Relaxed structures: F-43m GaN(110) on P63mc PbI2(0001) [4H polytype]

5 cells of GaN(110) on 4 of PbI2(0001), with [001] along [11-20]; the film is strained by +1.6% and −0.4% in the plane and −0.4% along its normal. The learned potential PET-MAD placed the film on the substrate, for up to three pairs of terminations. DFT then relaxed up to 6 Å on each side of the interface, with the rest of the substrate held and the rest of the film rigid, and the same atoms of each slab alone.

The interface (60 Ga, 32 I, 60 N and 16 Pb atoms), relaxed in r2SCAN+rVV10:
168
Lattice="4.5697 0 0 0 15.8299 0 0 0 60.48" pbc="T T F"
I 4.567 2.634 7.562
I 2.283 6.591 7.562
I 4.567 10.549 7.562
I 2.283 14.507 7.562
Pb 2.284 1.314 9.447
Pb 4.569 5.272 9.447
Pb 2.284 9.229 9.447
Pb 4.569 13.187 9.447
I 2.281 3.953 11.324
I 4.566 7.91 11.324
I 2.281 11.868 11.324
I 4.566 15.825 11.324
I 2.285 1.319 14.653
I 0 5.277 14.653
I 2.285 9.234 14.653
I 0 13.192 14.653
Pb 0 2.638 16.535
Pb 2.285 6.596 16.535
Pb 0 10.553 16.535
Pb 2.285 14.511 16.535
I 0 0 18.416
I 2.285 3.957 18.416
I 0 7.915 18.416
I 2.285 11.872 18.416
I 0 2.638 21.714
I 2.285 6.596 21.714
I 0 10.553 21.714
I 2.285 14.511 21.714
Pb 2.285 1.319 23.596
Pb 0 5.277 23.596
Pb 2.285 9.234 23.596
Pb 0 13.192 23.596
I 0 0 25.476
I 2.285 3.957 25.476
I 0 7.915 25.476
I 2.285 11.872 25.476
I 2.287 1.268 28.739
I 2.29 9.2 28.682
I 0.035 5.335 28.79
I 0.034 13.284 28.864
Pb 0.031 10.534 30.523
Pb 0.03 2.656 30.555
Pb 2.291 6.632 30.709
Pb 2.288 14.58 30.78
I 2.283 3.954 32.403
I 2.289 11.813 32.366
I 0.043 7.909 32.638
I 0.042 0.136 32.673
N 2.379 2.424 35.53
N 2.379 5.602 35.525
N 2.389 8.771 35.531
N 2.389 15.085 35.531
N 2.384 11.929 35.586
Ga 1.456 0.838 35.713
Ga 1.469 4.013 35.749
Ga 1.456 7.188 35.71
Ga 1.473 10.343 35.782
Ga 1.472 13.513 35.785
N 0.104 0.845 37.098
Ga 3.552 2.424 37.066
N 0.096 4.013 37.102
Ga 3.551 5.602 37.063
N 0.104 7.18 37.096
Ga 3.554 8.758 37.073
N 0.1 10.342 37.128
Ga 3.56 11.928 37.107
N 0.1 13.514 37.13
Ga 3.553 15.097 37.074
Ga 1.264 0.849 38.705
N 2.405 2.431 38.692
Ga 1.262 4.013 38.709
N 2.405 5.595 38.69
Ga 1.263 7.176 38.704
N 2.405 8.759 38.697
Ga 1.267 10.341 38.727
N 2.403 11.928 38.717
Ga 1.267 13.514 38.728
N 2.406 15.097 38.697
N 0.114 0.849 40.274
Ga 3.54 2.43 40.269
N 0.113 4.013 40.275
Ga 3.54 5.595 40.269
N 0.115 7.177 40.273
Ga 3.541 8.758 40.272
N 0.111 10.342 40.283
Ga 3.544 11.928 40.282
N 0.111 13.513 40.284
Ga 3.542 15.098 40.273
Ga 1.259 0.847 41.854
N 2.401 2.429 41.854
Ga 1.259 4.013 41.854
N 2.401 5.595 41.854
Ga 1.259 7.178 41.854
N 2.401 8.761 41.854
Ga 1.259 10.344 41.854
N 2.401 11.928 41.854
Ga 1.259 13.51 41.854
N 2.401 15.093 41.854
N 0.117 0.847 43.437
Ga 3.544 2.429 43.437
N 0.117 4.013 43.437
Ga 3.544 5.595 43.437
N 0.117 7.178 43.437
Ga 3.544 8.761 43.437
N 0.117 10.344 43.437
Ga 3.544 11.928 43.437
N 0.117 13.51 43.437
Ga 3.544 15.093 43.437
Ga 1.259 0.847 45.019
N 2.401 2.429 45.019
Ga 1.259 4.013 45.019
N 2.401 5.595 45.019
Ga 1.259 7.178 45.019
N 2.401 8.761 45.019
Ga 1.259 10.344 45.019
N 2.401 11.928 45.019
Ga 1.259 13.51 45.019
N 2.401 15.093 45.019
N 0.117 0.847 46.602
Ga 3.544 2.429 46.602
N 0.117 4.013 46.602
Ga 3.544 5.595 46.602
N 0.117 7.178 46.602
Ga 3.544 8.761 46.602
N 0.117 10.344 46.602
Ga 3.544 11.928 46.602
N 0.117 13.51 46.602
Ga 3.544 15.093 46.602
Ga 1.259 0.847 48.185
N 2.401 2.429 48.185
Ga 1.259 4.013 48.185
N 2.401 5.595 48.185
Ga 1.259 7.178 48.185
N 2.401 8.761 48.185
Ga 1.259 10.344 48.185
N 2.401 11.928 48.185
Ga 1.259 13.51 48.185
N 2.401 15.093 48.185
Ga 3.554 2.43 49.741
Ga 3.554 5.596 49.741
Ga 3.554 8.762 49.741
Ga 3.554 11.928 49.741
Ga 3.554 15.094 49.741
N 0.125 0.846 49.768
N 0.125 4.012 49.768
N 0.125 7.178 49.768
N 0.125 10.344 49.768
N 0.125 13.51 49.768
N 2.39 2.428 51.347
N 2.39 5.594 51.347
N 2.39 8.761 51.347
N 2.39 11.927 51.347
N 2.39 15.092 51.347
Ga 1.274 0.846 51.389
Ga 1.274 4.012 51.389
Ga 1.274 7.178 51.389
Ga 1.274 10.344 51.389
Ga 1.274 13.51 51.389
Ga 3.764 2.428 52.695
Ga 3.764 5.594 52.695
Ga 3.764 8.76 52.695
Ga 3.764 11.926 52.695
Ga 3.764 15.091 52.695
N 0.098 0.845 52.924
N 0.098 4.011 52.924
N 0.098 7.176 52.924
N 0.098 10.342 52.924
N 0.098 13.508 52.924

The strained slab of F-43m GaN(110) alone (60 Ga and 60 N atoms), relaxed in r2SCAN+rVV10:
120
Lattice="4.5697 0 0 0 15.8299 0 0 0 30.72" pbc="T T F"
N 2.384 2.43 6.663
N 2.384 5.596 6.663
N 2.384 8.762 6.663
N 2.384 11.928 6.663
N 2.384 15.093 6.663
Ga 1.477 0.847 6.889
Ga 1.477 4.013 6.889
Ga 1.477 7.179 6.889
Ga 1.477 10.345 6.889
Ga 1.477 13.511 6.889
N 0.102 0.847 8.242
Ga 3.556 2.43 8.203
N 0.102 4.013 8.242
Ga 3.556 5.596 8.203
N 0.102 7.179 8.242
Ga 3.556 8.762 8.203
N 0.102 10.345 8.242
Ga 3.556 11.928 8.203
N 0.102 13.511 8.242
Ga 3.556 15.094 8.203
Ga 1.264 0.847 9.847
N 2.405 2.43 9.827
Ga 1.264 4.013 9.847
N 2.405 5.596 9.827
Ga 1.264 7.179 9.847
N 2.405 8.762 9.827
Ga 1.264 10.345 9.847
N 2.405 11.928 9.827
Ga 1.264 13.511 9.847
N 2.405 15.094 9.827
N 0.112 0.847 11.409
Ga 3.541 2.43 11.402
N 0.112 4.013 11.409
Ga 3.541 5.596 11.402
N 0.112 7.179 11.409
Ga 3.541 8.762 11.402
N 0.112 10.345 11.409
Ga 3.541 11.928 11.402
N 0.112 13.511 11.409
Ga 3.541 15.094 11.402
Ga 1.259 0.848 12.983
N 2.401 2.431 12.983
Ga 1.259 4.014 12.983
N 2.401 5.597 12.983
Ga 1.259 7.18 12.983
N 2.401 8.763 12.983
Ga 1.259 10.346 12.983
N 2.401 11.929 12.983
Ga 1.259 13.512 12.983
N 2.401 15.095 12.983
N 0.116 0.848 14.566
Ga 3.544 2.431 14.566
N 0.116 4.014 14.566
Ga 3.544 5.597 14.566
N 0.116 7.18 14.566
Ga 3.544 8.763 14.566
N 0.116 10.346 14.566
Ga 3.544 11.929 14.566
N 0.116 13.512 14.566
Ga 3.544 15.095 14.566
Ga 1.259 0.848 16.148
N 2.401 2.431 16.148
Ga 1.259 4.014 16.148
N 2.401 5.597 16.148
Ga 1.259 7.18 16.148
N 2.401 8.763 16.148
Ga 1.259 10.346 16.148
N 2.401 11.929 16.148
Ga 1.259 13.512 16.148
N 2.401 15.095 16.148
N 0.116 0.848 17.731
Ga 3.544 2.431 17.731
N 0.116 4.014 17.731
Ga 3.544 5.597 17.731
N 0.116 7.18 17.731
Ga 3.544 8.763 17.731
N 0.116 10.346 17.731
Ga 3.544 11.929 17.731
N 0.116 13.512 17.731
Ga 3.544 15.095 17.731
Ga 1.259 0.848 19.314
N 2.401 2.431 19.314
Ga 1.259 4.014 19.314
N 2.401 5.597 19.314
Ga 1.259 7.18 19.314
N 2.401 8.763 19.314
Ga 1.259 10.346 19.314
N 2.401 11.929 19.314
Ga 1.259 13.512 19.314
N 2.401 15.095 19.314
N 0.125 0.848 20.897
Ga 3.554 2.431 20.87
N 0.125 4.013 20.897
Ga 3.554 5.597 20.87
N 0.125 7.179 20.897
Ga 3.554 8.763 20.87
N 0.125 10.345 20.897
Ga 3.554 11.929 20.87
N 0.125 13.511 20.897
Ga 3.554 15.095 20.87
Ga 1.274 0.848 22.518
N 2.39 2.43 22.476
Ga 1.274 4.014 22.518
N 2.39 5.596 22.476
Ga 1.274 7.18 22.518
N 2.39 8.762 22.476
Ga 1.274 10.346 22.518
N 2.39 11.928 22.476
Ga 1.274 13.512 22.518
N 2.39 15.094 22.476
Ga 3.764 2.429 23.824
Ga 3.764 5.595 23.824
Ga 3.764 8.761 23.824
Ga 3.764 11.927 23.824
Ga 3.764 15.093 23.824
N 0.098 0.846 24.053
N 0.098 4.012 24.053
N 0.098 7.178 24.053
N 0.098 10.344 24.053
N 0.098 13.51 24.053
